Relaxed surfaces of Ba3ErRhO6 (R-3c)

Miller indices refer to the conventional cell with roughly a = 10.3 Å, c = 11.6 Å. A slab's termination, or an adsorbate's site, needn't be the most stable one. Unless it was free, the lattice is the bulk crystal's, which may come from another functional.

A (11-20) slab (12 Ba, 4 Er, 24 O and 4 Rh atoms), relaxed in r2SCAN:
44
Lattice="7.065 0 0 -0.8357 9.6554 0 0 0 24.7224" pbc="T T F"
Ba 1.011 0.581 8.077
Ba 2.103 4.247 8.077
O 0.128 6.082 8.218
O 2.151 8.401 8.218
Ba 4.672 7.242 8.504
O 3.069 1.853 8.866
O 0.046 2.975 8.866
O 5.609 0.231 9.15
O 4.571 4.597 9.15
Er 5.09 2.414 9.648
Rh 6.588 4.846 9.775
Er 1.139 7.242 9.778
Rh 2.756 9.637 9.775
O 1.519 5.111 10.443
O 0.76 9.372 10.443
O 6.19 6.676 10.724
O 3.154 7.807 10.724
Ba 1.557 2.414 11.239
O 4.171 1.218 11.371
O 6.009 3.61 11.371
Ba 3.878 5.439 11.698
Ba 5.466 9.044 11.698
Ba 0.346 5.439 13.025
Ba 1.933 9.044 13.025
O 0.639 1.218 13.351
O 2.476 3.61 13.351
Ba 5.09 2.414 13.484
O 2.657 6.676 13.998
O -0.379 7.807 13.998
O 5.052 5.111 14.279
O 4.292 9.372 14.279
Rh 3.055 4.846 14.947
Er 4.672 7.242 14.944
Rh -0.777 9.637 14.947
Er 1.557 2.414 15.074
O 2.076 0.231 15.573
O 1.038 4.597 15.573
O 6.601 1.853 15.857
O 3.578 2.975 15.857
Ba 1.139 7.242 16.218
O 3.661 6.082 16.505
O 5.683 8.401 16.505
Ba 4.544 0.581 16.646
Ba 5.636 4.247 16.646

A (21-34) slab (30 Ba, 10 Er, 60 O and 10 Rh atoms), relaxed in r2SCAN:
110
Lattice="7.065 0 0 0.8357 22.7192 0 0 0 27.7916" pbc="T T F"
O 4.758 1.387 8.339
O 0.344 8.835 8.63
Ba 7.044 1.888 8.812
Ba 1.335 20.789 9.015
Ba 3.428 3.348 9.226
O 2.273 18.462 9.308
O 2.038 0.126 9.354
O 1.116 4.4 9.523
O 4.411 5.84 9.492
Er 5.007 22.439 9.55
Rh 6.231 5.22 9.647
Ba 1.986 7.278 9.584
Er 1.175 10.552 9.563
O 6.977 12.224 9.599
O 3.251 9.785 9.723
Rh 3.105 16.727 9.722
O 5.963 20.462 9.856
Ba 4.541 12.33 9.964
O 3.553 14.7 10.058
Ba 5.459 8.55 10.2
O 4.936 17.079 10.278
O 6.161 0.244 10.554
O 5.839 3.605 10.711
Ba 7.183 18.035 10.931
Ba 1.034 14.061 10.966
O 6.968 6.177 11.197
O 0.806 9.369 11.345
O 2.25 11.775 11.403
Ba 3.818 19.33 11.405
O 2.554 16.717 11.592
Er 0.801 4.158 11.715
O 1.434 20.522 11.654
Rh 6.563 21.306 11.709
O 4.653 22.119 11.738
O 2.707 3.045 11.81
Rh 2.806 9.833 11.784
Er 4.603 15.502 11.803
Ba 1.444 0.414 11.938
O 3.353 7.823 12.126
O 5.571 13.545 12.152
Ba 4.252 5.463 12.318
O 4.766 10.293 12.277
Ba 5.003 1.729 12.547
O 6.588 16.14 12.623
O 6.154 19.614 12.909
Ba 7.045 11.324 13.01
O 0.317 2.68 13.312
Ba 0.802 7.649 13.312
O 1.74 5.126 13.465
O 7.148 22.206 13.513
Ba 3.53 12.528 13.69
O 2.395 9.88 13.846
O 1.139 13.768 13.786
Rh 2.279 3.153 13.896
Er 4.352 8.829 13.903
Rh 6.229 14.512 13.896
O 2.998 19.144 13.945
Er 1.041 20.195 13.888
O 4.255 15.257 14.006
Ba 1.863 16.497 14.101
O 2.817 1.179 14.327
O 5.311 6.818 14.278
O 4.241 3.625 14.479
Ba 4.591 21.376 14.48
Ba 5.413 17.701 14.781
O 6.305 9.411 14.882
Ba 6.62 4.577 15.245
O 5.87 12.885 15.168
Ba 0.306 0.842 15.474
O 7.692 18.732 15.515
O 6.887 15.479 15.639
O 2.041 21.202 15.666
Ba 3.113 5.892 15.853
O 1.851 3.26 15.981
Er 0.791 13.522 15.988
Rh 2.588 19.192 16.008
Er 3.757 2.148 16.077
O 0.741 6.905 16.053
Rh 5.896 7.719 16.083
O 3.96 8.503 16.137
O 2.839 12.307 16.199
Ba 1.575 9.695 16.386
O 3.144 17.25 16.388
O 4.588 19.655 16.446
O 4.655 0.128 16.595
Ba 4.36 14.964 16.825
Ba 5.276 10.99 16.861
O 5.784 2.701 17.08
O 5.462 6.061 17.237
O 0.458 11.946 17.513
Ba 7 20.475 17.591
O 1.841 14.324 17.734
Ba 0.852 16.694 17.828
O 6.496 8.562 17.935
Rh 5.391 1.085 18.145
Rh 2.288 12.298 18.069
O 2.142 19.239 18.069
Er 0.386 6.586 18.242
O 5.482 16.8 18.192
Er 4.218 18.473 18.229
Ba 3.408 21.747 18.207
O 0.147 0.466 18.3
O 3.441 1.905 18.269
O 2.52 6.18 18.437
O 3.121 10.563 18.483
Ba 1.129 2.958 18.566
Ba 4.059 8.235 18.776
Ba 4.579 4.418 18.98
O 5.049 20.19 19.162
O 6.865 4.919 19.452

A (12-32) slab (24 Ba, 8 Er, 48 O and 8 Rh atoms), relaxed in r2SCAN:
88
Lattice="9.6915 0 0 -0.6093 12.461 0 0 0 27.4722" pbc="T T F"
Er 6.346 7.154 8.063
O 7.13 9.157 8.142
O 8.286 6.382 8.229
Ba 8.819 11.02 8.319
O 4.562 6.061 8.389
Ba 1.072 5.93 8.585
O 0.559 8.799 8.718
Ba 4.621 3.657 9.016
O 6.919 2.615 9.215
O 0.109 3.536 9.163
Rh 8.672 1.731 9.508
Rh 8.465 8.087 9.462
O 0.921 0.677 9.734
O 7.101 12.393 9.819
Ba 2.627 12.084 9.952
O 6.596 7.391 10.182
Ba 5.855 10.122 10.229
O 3.233 9.475 10.335
Ba 7.867 4.796 10.408
Er 1.363 2.679 10.698
O 2.515 4.642 10.656
O 8.628 9.699 10.746
O -0.007 7.033 10.785
Er 1.101 8.994 10.837
O 3.522 1.979 10.911
Ba 4.148 6.83 10.984
O 8.951 2.175 11.411
O 5.454 4.349 11.448
Ba 6.215 1.53 11.561
O 1.502 10.922 11.986
O 4.429 11.704 12.019
Ba 8.744 11.96 11.987
Rh 3.621 3.691 12.18
Rh 3.335 9.969 12.359
Ba 7.602 7.917 12.723
O 2.184 8.227 12.664
O 5.197 9.06 12.689
O 1.755 3.047 12.904
Ba 1.047 5.81 12.886
O 8.038 5.113 13.08
O 3.756 5.376 13.414
Ba 3.047 0.596 13.497
Er 5.897 4.681 13.625
O 4.754 2.758 13.698
O 7.346 0.417 13.775
Er 5.594 10.956 13.847
Ba 9.053 2.58 13.975
O 7.735 10.26 14.058
O 3.453 10.524 14.392
O 0.654 0.129 14.568
Ba 0.752 9.827 14.586
Ba 3.889 7.719 14.75
O 6.294 6.577 14.783
O 9.307 7.41 14.808
Rh 8.156 5.668 15.113
Rh 7.87 11.946 15.292
Ba 2.747 3.676 15.485
O 7.062 3.933 15.453
O 0.297 4.715 15.486
Ba 5.885 1.646 15.911
O 6.037 11.288 16.025
O 3.149 1.001 16.061
Ba 7.343 8.807 16.489
O 8.579 1.197 16.561
Er 0.698 6.643 16.635
O 2.862 5.938 16.727
O 1.806 8.604 16.687
Er 1.046 0.496 16.774
O 8.976 10.995 16.816
O 8.258 6.162 17.137
Ba 3.624 10.841 17.064
Ba 5.636 5.515 17.243
O 4.895 8.246 17.29
Ba 8.864 3.553 17.52
O 1.488 2.499 17.738
O 4.39 3.244 17.653
Rh 3.428 1.445 17.964
Rh 3.026 7.55 18.01
O 5.181 0.561 18.257
O 1.69 12.101 18.309
Ba 6.87 11.98 18.457
O 1.24 6.837 18.754
Ba 0.728 9.707 18.887
O 6.929 9.576 19.083
Ba 2.672 4.617 19.153
O 3.205 9.254 19.243
O 4.361 6.48 19.331
Er 5.145 8.483 19.409
